Relaxed structures: R-3m Bi4Se3(0001) on Fm-3m Ir2P(111)

7 cells of Bi4Se3(0001) on 9 of Ir2P(111), with [1-540] along [10-1]; the film is strained by +3.7% and +3.7% in the plane and −6.0% along its normal. The learned potential PET-MAD placed the film on the substrate, for up to three pairs of terminations. DFT then relaxed up to 6 Å on each side of the interface, with the rest of the substrate held and the rest of the film rigid, and the same atoms of each slab alone.

The interface (28 Bi, 72 Ir, 36 P and 21 Se atoms), relaxed in r2SCAN+rVV10:
157
Lattice="11.733 0 0 -5.8665 10.161 0 0 0 38.4" pbc="T T F"
Ir 0.003 2.253 7.311
Ir 3.914 2.253 7.311
Ir 7.825 2.253 7.311
Ir -1.952 5.641 7.311
Ir 1.959 5.641 7.311
Ir 5.87 5.641 7.311
Ir -3.908 9.027 7.311
Ir 0.003 9.027 7.311
Ir 3.914 9.027 7.311
P -1.952 3.384 7.97
P 1.959 3.384 7.97
P 5.87 3.384 7.97
P -3.907 6.771 7.97
P 0.004 6.771 7.97
P 3.915 6.771 7.97
P -5.863 10.158 7.97
P -1.952 10.158 7.97
P 1.959 10.158 7.97
Ir 1.959 1.127 8.87
Ir 5.87 1.127 8.87
Ir 9.781 1.127 8.87
Ir 0.003 4.514 8.87
Ir 3.914 4.514 8.87
Ir 7.825 4.514 8.87
Ir -1.952 7.901 8.87
Ir 1.959 7.901 8.87
Ir 5.87 7.901 8.87
Ir -1.954 3.386 10.411
Ir 1.957 3.386 10.411
Ir 5.868 3.386 10.411
Ir -3.91 6.773 10.411
Ir 0.001 6.773 10.411
Ir 3.912 6.773 10.411
Ir -5.865 10.16 10.411
Ir -1.954 10.16 10.411
Ir 1.957 10.16 10.411
P 1.956 1.13 11.23
P 5.867 1.13 11.23
P 9.778 1.13 11.23
P 0 4.517 11.23
P 3.911 4.517 11.23
P 7.822 4.517 11.23
P -1.955 7.904 11.23
P 1.956 7.904 11.23
P 5.867 7.904 11.23
Ir 0 2.258 12.02
Ir 3.911 2.258 12.02
Ir 7.822 2.258 12.02
Ir -1.956 5.645 12.02
Ir 1.955 5.645 12.02
Ir 5.866 5.645 12.02
Ir -3.911 9.032 12.02
Ir 0 9.032 12.02
Ir 3.911 9.032 12.02
Ir 1.957 1.138 13.604
Ir 5.866 1.121 13.628
Ir 9.775 1.119 13.625
Ir 0 4.527 13.614
Ir 3.914 4.516 13.624
Ir 7.824 4.514 13.624
Ir -1.94 7.91 13.639
Ir 1.96 7.913 13.634
Ir 5.842 7.898 13.641
P 0.013 2.259 14.399
P 3.9 2.267 14.412
P 7.82 2.252 14.395
P 1.945 5.637 14.432
P -1.94 5.658 14.41
P 5.856 5.651 14.408
P -3.913 9.04 14.409
P -0.005 9.035 14.422
P 3.908 9.032 14.423
Ir 0.024 0.017 15.217
Ir 3.881 0.041 15.232
Ir -1.935 3.387 15.185
Ir 1.941 3.397 15.215
Ir 5.865 3.384 15.212
Ir -3.908 6.771 15.215
Ir 7.827 0.006 15.262
Ir 3.861 6.732 15.288
Ir 0.037 6.761 15.275
Ir 0.015 2.262 16.813
Ir 3.884 2.327 16.813
Ir 7.848 2.298 16.784
Ir -1.946 5.636 16.799
Ir 5.884 5.619 16.796
Ir -3.907 9.022 16.795
Ir 3.977 9.03 16.781
Ir -0.057 9.073 16.77
Ir 1.901 5.531 16.921
P -1.936 3.367 17.527
P 3.901 0.022 17.64
P 7.841 0.045 17.618
P 5.881 3.398 17.587
P 3.924 6.741 17.648
P 7.826 6.763 17.602
P -5.836 10.16 17.643
P 1.927 3.365 17.706
P -0.043 6.725 17.704
Ir 1.935 7.92 18.162
Ir 5.869 1.158 18.333
Ir 1.982 1.121 18.386
Ir 9.805 1.135 18.381
Ir 7.825 4.558 18.442
Ir -1.963 7.917 18.385
Ir 5.881 7.894 18.39
Ir 3.992 4.559 18.542
Ir -0.127 4.466 18.603
Se -2.157 4.491 20.311
Bi 5.986 4.701 20.532
Se 9.489 0.176 20.636
Se -1.136 8.434 20.641
Se 6.027 1.825 20.651
Se 6.665 7.603 20.673
Se 1.749 1.24 20.789
Se 3.089 5.197 20.783
Bi 1.808 7.914 20.767
Bi 0.748 3.858 21.159
Bi -2.501 6.626 22.245
Bi 4.072 0.805 22.389
Bi 8.416 2.189 22.353
Bi 5.709 9.514 22.398
Se -0.205 6.143 23.817
Se 6.786 0.421 23.906
Se 3.343 3.05 23.934
Se 4.177 7.703 23.93
Se -0.967 1.855 23.99
Se 7.527 4.606 23.955
Se -3.445 8.974 24.009
Bi 1.621 1.285 25.683
Bi 5.811 2.736 25.683
Bi -1.731 4.188 25.683
Bi 2.459 5.639 25.683
Bi 6.649 7.091 25.683
Bi -0.893 8.543 25.683
Bi 3.297 9.994 25.683
Se 4.135 0.804 27.105
Se 8.326 2.255 27.105
Se 0.783 3.707 27.105
Se 4.973 5.159 27.105
Se -2.569 6.61 27.105
Se 1.621 8.062 27.105
Se 5.811 9.513 27.105
Bi 6.652 0.327 29.521
Bi -0.89 1.779 29.521
Bi 3.3 3.231 29.521
Bi 7.49 4.682 29.521
Bi -0.053 6.134 29.521
Bi 4.138 7.585 29.521
Bi -3.405 9.037 29.521
Bi 1.623 1.295 31.181
Bi 5.814 2.746 31.181
Bi -1.729 4.198 31.181
Bi 2.461 5.649 31.181
Bi 6.652 7.101 31.181
Bi -0.891 8.553 31.181
Bi 3.299 10.004 31.181

The strained slab of R-3m Bi4Se3(0001) alone (28 Bi and 21 Se atoms), relaxed in r2SCAN+rVV10:
49
Lattice="11.733 0 0 -5.8665 10.161 0 0 0 24" pbc="T T F"
Se 1.635 1.325 6.79
Se 5.825 2.776 6.79
Se -1.717 4.228 6.79
Se 2.473 5.68 6.79
Se 6.663 7.131 6.79
Se -0.879 8.583 6.79
Se 3.311 10.034 6.79
Bi 4.149 0.841 8.152
Bi 8.34 2.292 8.152
Bi 0.797 3.744 8.152
Bi 4.987 5.195 8.152
Bi -2.555 6.647 8.152
Bi 1.635 8.099 8.152
Bi 5.826 9.55 8.152
Se 6.664 0.358 9.977
Se -0.879 1.809 9.977
Se 3.311 3.261 9.977
Se 7.502 4.712 9.977
Se -0.041 6.164 9.977
Se 4.149 7.615 9.977
Se -3.393 9.067 9.977
Bi 1.634 1.322 11.712
Bi 5.824 2.773 11.712
Bi -1.719 4.225 11.712
Bi 2.472 5.676 11.712
Bi 6.662 7.128 11.712
Bi -0.881 8.58 11.712
Bi 3.31 10.031 11.712
Se 4.148 0.841 13.134
Se 8.338 2.292 13.134
Se 0.796 3.744 13.134
Se 4.986 5.196 13.134
Se -2.556 6.647 13.134
Se 1.634 8.099 13.134
Se 5.824 9.55 13.134
Bi 6.665 0.364 15.551
Bi -0.878 1.816 15.551
Bi 3.313 3.268 15.551
Bi 7.503 4.719 15.551
Bi -0.04 6.171 15.551
Bi 4.151 7.622 15.551
Bi -3.392 9.074 15.551
Bi 1.636 1.332 17.21
Bi 5.826 2.783 17.21
Bi -1.716 4.235 17.21
Bi 2.474 5.687 17.21
Bi 6.664 7.138 17.21
Bi -0.878 8.59 17.21
Bi 3.312 10.041 17.21

The interface (28 Bi, 72 Ir, 36 P and 21 Se atoms), relaxed in r2SCAN+rVV10:
157
Lattice="11.733 0 0 -5.8665 10.161 0 0 0 38.4" pbc="T T F"
Ir 0.003 2.253 7.295
Ir 3.914 2.253 7.295
Ir 7.825 2.253 7.295
Ir -1.952 5.641 7.295
Ir 1.959 5.641 7.295
Ir 5.87 5.641 7.295
Ir -3.908 9.027 7.295
Ir 0.003 9.027 7.295
Ir 3.914 9.027 7.295
P -1.952 3.384 7.954
P 1.959 3.384 7.954
P 5.87 3.384 7.954
P -3.907 6.771 7.954
P 0.004 6.771 7.954
P 3.915 6.771 7.954
P -5.863 10.158 7.954
P -1.952 10.158 7.954
P 1.959 10.158 7.954
Ir 1.959 1.127 8.855
Ir 5.87 1.127 8.855
Ir 9.781 1.127 8.855
Ir 0.003 4.514 8.855
Ir 3.914 4.514 8.855
Ir 7.825 4.514 8.855
Ir -1.952 7.901 8.855
Ir 1.959 7.901 8.855
Ir 5.87 7.901 8.855
Ir -1.954 3.386 10.396
Ir 1.957 3.386 10.396
Ir 5.868 3.386 10.396
Ir -3.91 6.773 10.396
Ir 0.001 6.773 10.396
Ir 3.912 6.773 10.396
Ir -5.865 10.16 10.396
Ir -1.954 10.16 10.396
Ir 1.957 10.16 10.396
P 1.956 1.13 11.215
P 5.867 1.13 11.215
P 9.778 1.13 11.215
P 0 4.517 11.215
P 3.911 4.517 11.215
P 7.822 4.517 11.215
P -1.955 7.904 11.215
P 1.956 7.904 11.215
P 5.867 7.904 11.215
Ir 0 2.258 12.005
Ir 3.911 2.258 12.005
Ir 7.822 2.258 12.005
Ir -1.956 5.645 12.005
Ir 1.955 5.645 12.005
Ir 5.866 5.645 12.005
Ir -3.911 9.032 12.005
Ir 0 9.032 12.005
Ir 3.911 9.032 12.005
Ir 1.967 1.148 13.604
Ir 5.844 1.137 13.608
Ir 9.791 1.128 13.626
Ir -0.003 4.504 13.601
Ir 3.915 4.497 13.61
Ir 7.804 4.526 13.602
Ir -1.947 7.91 13.6
Ir 1.95 7.917 13.626
Ir 5.851 7.894 13.625
P 0.006 2.267 14.395
P 3.906 2.26 14.414
P 7.811 2.274 14.399
P -1.96 5.648 14.385
P 1.943 5.634 14.397
P 5.86 5.636 14.396
P -3.899 9.036 14.395
P -0.013 9.038 14.395
P 3.906 9.035 14.384
Ir 0.061 0.002 15.221
Ir 7.789 0.052 15.221
Ir 1.948 3.407 15.232
Ir 5.882 3.381 15.236
Ir 9.753 3.421 15.198
Ir -0.021 6.742 15.201
Ir 3.88 6.725 15.225
Ir -3.882 6.781 15.2
Ir -1.975 10.149 15.228
Ir 3.911 9.035 16.694
Ir -0.028 2.298 16.766
Ir 3.903 2.257 16.78
Ir 7.836 2.327 16.845
Ir 1.886 5.628 16.843
Ir 5.903 5.646 16.769
Ir -3.863 8.983 16.848
Ir -0.031 8.994 16.765
Ir -1.964 5.651 16.858
P 0.026 0.006 17.569
P 7.801 0.023 17.571
P 9.755 3.417 17.596
P -0.018 6.742 17.602
P 3.9 6.74 17.58
P -3.884 6.778 17.6
P 1.932 3.403 17.657
P 5.892 3.396 17.664
P -1.964 10.136 17.657
Ir 5.853 1.102 18.311
Ir 9.811 1.059 18.312
Ir 1.928 1.153 18.316
Ir 3.933 4.513 18.313
Ir 5.784 7.908 18.311
Ir 1.994 7.966 18.297
Ir -0.038 4.461 18.537
Ir 7.784 4.579 18.545
Ir -1.891 7.903 18.549
Bi -1.071 2.458 20.436
Bi 6.573 6.488 20.447
Bi 0.368 8.035 20.433
Bi 3.909 9.041 20.406
Bi 2.244 0.474 20.897
Bi 6.25 1.717 20.891
Bi 3.186 4.607 20.891
Bi 8.205 3.973 21.279
Bi 0.259 5.151 21.279
Bi -2.618 7.833 21.303
Bi -0.21 0.497 22.616
Bi 4.429 6.712 22.618
Bi 1.635 9.773 22.607
Bi 3.883 2.282 22.705
Se 5.601 4.254 24.747
Se -1.094 9.991 24.747
Se 8.931 1.369 24.785
Se 1.357 2.764 24.755
Se -1.956 5.666 24.787
Se 2.187 7.085 24.781
Se 6.467 8.544 24.782
Bi 2.233 0.353 26.219
Bi 6.423 1.804 26.219
Bi -1.119 3.256 26.219
Bi 3.071 4.707 26.219
Bi 7.261 6.159 26.219
Bi -0.281 7.611 26.219
Bi 3.909 9.062 26.219
Se -0.278 0.839 27.954
Se 3.912 2.29 27.954
Se 8.103 3.742 27.954
Se 0.56 5.194 27.954
Se 4.75 6.645 27.954
Se -2.792 8.097 27.954
Se 1.398 9.548 27.954
Bi 8.94 1.322 29.777
Bi 1.397 2.774 29.777
Bi 5.588 4.225 29.777
Bi -1.955 5.677 29.777
Bi 2.236 7.129 29.777
Bi 6.426 8.58 29.777
Bi -1.117 10.032 29.777
Se 2.236 0.354 31.14
Se 6.426 1.806 31.14
Se -1.116 3.258 31.14
Se 3.074 4.709 31.14
Se 7.264 6.161 31.14
Se -0.278 7.612 31.14
Se 3.912 9.064 31.14

The strained slab of R-3m Bi4Se3(0001) alone (28 Bi and 21 Se atoms), relaxed in r2SCAN+rVV10:
49
Lattice="11.733 0 0 -5.8665 10.161 0 0 0 24" pbc="T T F"
Bi 2.237 0.318 6.812
Bi 6.427 1.769 6.812
Bi -1.116 3.221 6.812
Bi 3.075 4.672 6.812
Bi 7.265 6.124 6.812
Bi -0.278 7.575 6.812
Bi 3.913 9.027 6.812
Bi -0.279 0.802 8.46
Bi 3.912 2.253 8.46
Bi 8.102 3.705 8.46
Bi 0.559 5.157 8.46
Bi 4.75 6.608 8.46
Bi -2.793 8.06 8.46
Bi 1.397 9.511 8.46
Se 8.93 1.277 10.85
Se 1.387 2.728 10.85
Se 5.577 4.18 10.85
Se -1.965 5.631 10.85
Se 2.225 7.083 10.85
Se 6.415 8.535 10.85
Se -1.127 9.986 10.85
Bi 2.226 0.314 12.287
Bi 6.417 1.765 12.287
Bi -1.126 3.217 12.287
Bi 3.064 4.668 12.287
Bi 7.255 6.12 12.287
Bi -0.288 7.572 12.287
Bi 3.903 9.023 12.287
Se -0.285 0.8 14.022
Se 3.906 2.252 14.022
Se 8.096 3.703 14.022
Se 0.553 5.155 14.022
Se 4.744 6.606 14.022
Se -2.799 8.058 14.022
Se 1.391 9.509 14.022
Bi 8.934 1.283 15.845
Bi 1.391 2.735 15.845
Bi 5.581 4.186 15.845
Bi -1.961 5.638 15.845
Bi 2.229 7.09 15.845
Bi 6.419 8.541 15.845
Bi -1.123 9.993 15.845
Se 2.229 0.316 17.207
Se 6.42 1.767 17.207
Se -1.123 3.219 17.207
Se 3.067 4.67 17.207
Se 7.258 6.122 17.207
Se -0.285 7.574 17.207
Se 3.906 9.025 17.207
